Relaxed structures: Te4Sb3AsI4

In Te4Sb3AsI4, every I atom was replaced by Cl or Br. Each began in the structure of Te4Sb3AsI4, and the atoms and the lattice relaxed within its symmetry.

Te4Sb3AsI4 (Cm), relaxed in rVV10 (our DFT code):
{"group": "Cm", "cell": {"a": 13.625, "b": 8.596, "c": 10.073, "beta": 131.26}, "sites": [["As", "2a", 0.0291, 0.5, 0.7901], ["I", "2a", 0.4683, 0, 0.4015], ["I", "2a", 0.4726, 0.5, 0.4101], ["I", "4b", 0.2836, 0.2456, 0.5959], ["Sb", "2a", 0.01, 0, 0.766], ["Sb", "4b", 0.2359, 0.2473, 0.2333], ["Te", "2a", 0.0275, 0.5, 0.0638], ["Te", "2a", 0.031, 0, 0.082], ["Te", "4b", 0.2112, 0.2617, 0.914]]}

Te4Sb3AsI4 (Cm), relaxed in LDA (VASP):
{"group": "Cm", "cell": {"a": 13.2, "b": 8.338, "c": 9.774, "beta": 131.63}, "sites": [["As", "2a", 0.0248, 0.5, 0.7845], ["I", "2a", 0.4717, 0, 0.4114], ["I", "2a", 0.4732, 0.5, 0.41], ["I", "4b", 0.285, 0.2422, 0.5967], ["Sb", "2a", 0.0115, 0, 0.7657], ["Sb", "4b", 0.2356, 0.2481, 0.2331], ["Te", "2a", 0.0236, 0.5, 0.062], ["Te", "2a", 0.0272, 0, 0.0799], ["Te", "4b", 0.2135, 0.2628, 0.9135]]}

Te4Sb3AsI4 (Cm), relaxed in SCAN+rVV10 (VASP):
{"group": "Cm", "cell": {"a": 13.861, "b": 8.45, "c": 10.042, "beta": 132.28}, "sites": [["As", "2a", 0.0294, 0.5, 0.7929], ["I", "2a", 0.4631, 0, 0.3958], ["I", "2a", 0.47, 0.5, 0.4118], ["I", "4b", 0.2864, 0.248, 0.5951], ["Sb", "2a", 0.0085, 0, 0.7659], ["Sb", "4b", 0.238, 0.2469, 0.235], ["Te", "2a", 0.0332, 0.5, 0.0644], ["Te", "2a", 0.0371, 0, 0.0846], ["Te", "4b", 0.2049, 0.2643, 0.9122]]}

Te4Sb3AsCl4 (Cm), relaxed in LDA (VASP):
{"group": "Cm", "cell": {"a": 12.309, "b": 8.103, "c": 9.145, "beta": 130.9}, "sites": [["As", "2a", 0.0173, 0.5, 0.7757], ["Cl", "2a", 0.4625, 0, 0.4073], ["Cl", "2a", 0.4668, 0.5, 0.4161], ["Cl", "4b", 0.287, 0.2434, 0.5857], ["Sb", "2a", 0.4956, 0.5, 0.7522], ["Sb", "4b", 0.252, 0.2461, 0.2528], ["Te", "2a", 0.0254, 0.5, 0.0798], ["Te", "2a", 0.0295, 0, 0.1024], ["Te", "4b", 0.2124, 0.2588, 0.8949]]}

Te4Sb3AsCl4 (Cm), relaxed in r2SCAN+D3(BJ) (VASP):
{"group": "Cm", "cell": {"a": 12.897, "b": 8.187, "c": 9.375, "beta": 131.24}, "sites": [["As", "2a", 0.027, 0.5, 0.7879], ["Cl", "2a", 0.4484, 0, 0.3835], ["Cl", "2a", 0.4642, 0.5, 0.4216], ["Cl", "4b", 0.285, 0.2568, 0.578], ["Sb", "2a", 0.4989, 0.5, 0.7554], ["Sb", "4b", 0.252, 0.2448, 0.2566], ["Te", "2a", 0.0337, 0.5, 0.0808], ["Te", "2a", 0.0389, 0, 0.1073], ["Te", "4b", 0.2076, 0.2597, 0.8972]]}

Te4Sb3AsCl4 (Cm), relaxed in SCAN+rVV10 (VASP):
{"group": "Cm", "cell": {"a": 12.852, "b": 8.185, "c": 9.363, "beta": 131.25}, "sites": [["As", "2a", 0.024, 0.5, 0.784], ["Cl", "2a", 0.4535, 0, 0.3886], ["Cl", "2a", 0.4641, 0.5, 0.419], ["Cl", "4b", 0.2856, 0.2546, 0.5807], ["Sb", "2a", 0.4992, 0.5, 0.7573], ["Sb", "4b", 0.2517, 0.2452, 0.2553], ["Te", "2a", 0.0324, 0.5, 0.0791], ["Te", "2a", 0.0374, 0, 0.107], ["Te", "4b", 0.2074, 0.2611, 0.8965]]}

Te4Sb3AsBr4 (Cm), relaxed in LDA (VASP):
{"group": "Cm", "cell": {"a": 12.61, "b": 8.176, "c": 9.409, "beta": 131.4}, "sites": [["As", "2a", 0.0198, 0.5, 0.7781], ["Br", "2a", 0.471, 0, 0.413], ["Br", "2a", 0.4737, 0.5, 0.4153], ["Br", "4b", 0.2823, 0.2416, 0.5886], ["Sb", "2a", 0.0008, 0, 0.756], ["Sb", "4b", 0.2457, 0.2471, 0.2452], ["Te", "2a", 0.0231, 0.5, 0.0705], ["Te", "2a", 0.0269, 0, 0.0905], ["Te", "4b", 0.2143, 0.2599, 0.9045]]}

Te4Sb3AsBr4 (Cm), relaxed in r2SCAN+D3(BJ) (VASP):
{"group": "Cm", "cell": {"a": 13.298, "b": 8.281, "c": 9.681, "beta": 132.46}, "sites": [["As", "2a", 0.0265, 0.5, 0.7873], ["Br", "2a", 0.4595, 0, 0.3891], ["Br", "2a", 0.4703, 0.5, 0.4167], ["Br", "4b", 0.283, 0.2539, 0.5887], ["Sb", "2a", 0.4967, 0.5, 0.7557], ["Sb", "4b", 0.2481, 0.2459, 0.2472], ["Te", "2a", 0.0333, 0.5, 0.071], ["Te", "2a", 0.0372, 0, 0.0943], ["Te", "4b", 0.2071, 0.2604, 0.907]]}

Te4Sb3AsBr4 (Cm), relaxed in SCAN+rVV10 (VASP):
{"group": "Cm", "cell": {"a": 13.226, "b": 8.272, "c": 9.657, "beta": 132.04}, "sites": [["As", "2a", 0.0249, 0.5, 0.7848], ["Br", "2a", 0.4614, 0, 0.3931], ["Br", "2a", 0.4707, 0.5, 0.4191], ["Br", "4b", 0.2842, 0.2514, 0.5888], ["Sb", "2a", 0.0003, 0, 0.7587], ["Sb", "4b", 0.2463, 0.2461, 0.2459], ["Te", "2a", 0.0309, 0.5, 0.0689], ["Te", "2a", 0.0357, 0, 0.0951], ["Te", "4b", 0.2075, 0.2621, 0.9055]]}

Te4Sb3AsBr4 (Cm), relaxed in HSE06+D3(BJ) (VASP):
{"group": "Cm", "cell": {"a": 12.801, "b": 8.139, "c": 9.446, "beta": 132.1}, "sites": [["As", "2a", 0.0235, 0.5, 0.7834], ["Br", "2a", 0.4664, 0, 0.3953], ["Br", "2a", 0.4746, 0.5, 0.4165], ["Br", "4b", 0.2797, 0.2493, 0.5888], ["Sb", "2a", 0.4972, 0.5, 0.7559], ["Sb", "4b", 0.2484, 0.2462, 0.2475], ["Te", "2a", 0.0274, 0.5, 0.0689], ["Te", "2a", 0.0316, 0, 0.0924], ["Te", "4b", 0.2116, 0.2601, 0.9074]]}

Te4Sb3AsBr4 (Cm), held on the lattice of Te4Sb3AsI4, relaxed in rVV10 (our DFT code):
{"group": "Cm", "cell": {"a": 13.624, "b": 8.596, "c": 10.073, "beta": 131.26}, "sites": [["As", "2a", 0.0279, 0.5, 0.7907], ["Br", "2a", 0.4526, 0, 0.3913], ["Br", "2a", 0.4641, 0.5, 0.4191], ["Br", "4b", 0.2915, 0.2536, 0.5893], ["Sb", "2a", 0.0003, 0, 0.7581], ["Sb", "4b", 0.2438, 0.2459, 0.2413], ["Te", "2a", 0.0335, 0.5, 0.0698], ["Te", "2a", 0.0374, 0, 0.0912], ["Te", "4b", 0.2068, 0.2616, 0.9094]]}

Te4Sb3AsBr4 (Cm), held on the lattice of Te4Sb3AsI4, relaxed in LDA (VASP):
{"group": "Cm", "cell": {"a": 13.2, "b": 8.339, "c": 9.772, "beta": 131.62}, "sites": [["As", "2a", 0.0242, 0.5, 0.7845], ["Br", "2a", 0.4543, 0, 0.4039], ["Br", "2a", 0.4618, 0.5, 0.4174], ["Br", "4b", 0.2951, 0.2465, 0.5897], ["Sb", "2a", 0.0039, 0, 0.7593], ["Sb", "4b", 0.2426, 0.2467, 0.2415], ["Te", "2a", 0.0286, 0.5, 0.066], ["Te", "2a", 0.0327, 0, 0.0879], ["Te", "4b", 0.2096, 0.2619, 0.9093]]}

Te4Sb3AsBr4 (Cm), held on the lattice of Te4Sb3AsI4, relaxed in r2SCAN+D3(BJ) (VASP):
{"group": "Cm", "cell": {"a": 13.917, "b": 8.448, "c": 10.059, "beta": 132.51}, "sites": [["As", "2a", 0.0338, 0.5, 0.7955], ["Br", "2a", 0.4419, 0, 0.3665], ["Br", "2a", 0.461, 0.5, 0.4243], ["Br", "4b", 0.297, 0.2667, 0.5994], ["Sb", "2a", 0.4915, 0.5, 0.7528], ["Sb", "4b", 0.244, 0.2441, 0.2377], ["Te", "2a", 0.0394, 0.5, 0.0664], ["Te", "2a", 0.0428, 0, 0.0929], ["Te", "4b", 0.2038, 0.2625, 0.9137]]}

Te4Sb3AsBr4 (Cm), held on the lattice of Te4Sb3AsI4, relaxed in SCAN+rVV10 (VASP):
{"group": "Cm", "cell": {"a": 13.86, "b": 8.45, "c": 10.043, "beta": 132.28}, "sites": [["As", "2a", 0.0316, 0.5, 0.7939], ["Br", "2a", 0.4437, 0, 0.3756], ["Br", "2a", 0.4606, 0.5, 0.4234], ["Br", "4b", 0.2971, 0.2612, 0.5941], ["Sb", "2a", 0.4979, 0.5, 0.7573], ["Sb", "4b", 0.2431, 0.245, 0.2397], ["Te", "2a", 0.0371, 0.5, 0.0656], ["Te", "2a", 0.0414, 0, 0.0925], ["Te", "4b", 0.2036, 0.264, 0.9121]]}

Te4Sb3AsBr4 (Cm), held on the lattice of Te4Sb3AsI4, relaxed in HSE06+D3(BJ) (VASP):
{"group": "Cm", "cell": {"a": 13.276, "b": 8.274, "c": 9.75, "beta": 131.82}, "sites": [["As", "2a", 0.0294, 0.5, 0.79], ["Br", "2a", 0.452, 0, 0.3761], ["Br", "2a", 0.4667, 0.5, 0.4209], ["Br", "4b", 0.2902, 0.2592, 0.5963], ["Sb", "2a", 0.4933, 0.5, 0.7555], ["Sb", "4b", 0.2459, 0.2452, 0.2412], ["Te", "2a", 0.0332, 0.5, 0.0655], ["Te", "2a", 0.0371, 0, 0.0927], ["Te", "4b", 0.208, 0.2615, 0.9122]]}
